Relaxed crystal structures

TiTe (P4/nmm), relaxed in r2SCAN:
{"group": "P4/nmm", "origin": 1, "cell": {"a": 4.229, "c": 6.834}, "sites": [["Ti", "2a", 0, 0, 0], ["Te", "2c", 0, 0.5, 0.2699]]}

TiTe (P4/nmm), relaxed in r2SCAN:
{"group": "P4/nmm", "origin": 1, "cell": {"a": 3.582, "c": 7.331}, "sites": [["Ti", "2c", 0, 0.5, 0.8908], ["Te", "2c", 0, 0.5, 0.278]]}

MnTe (P63/m), relaxed in PBEsol:
{"group": "P6_3/m", "cell": {"a": 8.594, "c": 4.188}, "sites": [["Mn", "6h", 0.1303, 0.1819, 0.25], ["Te", "6h", 0.3876, 0.109, 0.25]]}
